Relaxed structures: MoSeTe on WSeTe

In the stack, the two sheets are strained by up to about 3% to share a cell.

The stack (Mo7Se14Te14W7), relaxed in r2SCAN+rVV10:
42
Lattice="9.0535 0 0 -4.5268 7.8406 0 0 0 24.89" pbc="T T F"
Se 3.88 0.747 7
Se 0.646 1.867 7.001
Se 6.467 2.987 7
Se 3.233 4.107 7
Se 0 5.227 7
Se -3.233 6.347 7
Se 2.587 7.467 7
W -0.001 0 8.614
W 5.82 1.12 8.614
W 2.586 2.24 8.614
W -0.647 3.361 8.614
W 5.174 4.48 8.614
W 1.94 5.6 8.613
W -1.293 6.721 8.613
Te 3.879 0.749 10.473
Te 0.644 1.868 10.471
Te 6.468 2.987 10.474
Te 3.234 4.106 10.473
Te 0.001 5.227 10.474
Te -3.231 6.348 10.467
Te 2.586 7.464 10.471
Te 7.424 0.547 14.431
Te 1.607 1.663 14.431
Te 4.836 2.783 14.428
Te -0.984 3.902 14.428
Te 2.249 5.026 14.429
Te 5.482 6.142 14.435
Te -0.336 7.263 14.429
Mo 0.31 0.17 16.285
Mo 3.544 1.29 16.284
Mo 6.777 2.411 16.284
Mo 0.957 3.53 16.283
Mo 4.189 4.65 16.284
Mo -1.63 5.77 16.284
Mo 1.603 6.891 16.284
Se 7.424 0.544 17.891
Se 1.603 1.664 17.891
Se 4.836 2.783 17.891
Se -0.983 3.903 17.891
Se 2.25 5.024 17.891
Se 5.483 6.144 17.891
Se -0.337 7.264 17.891
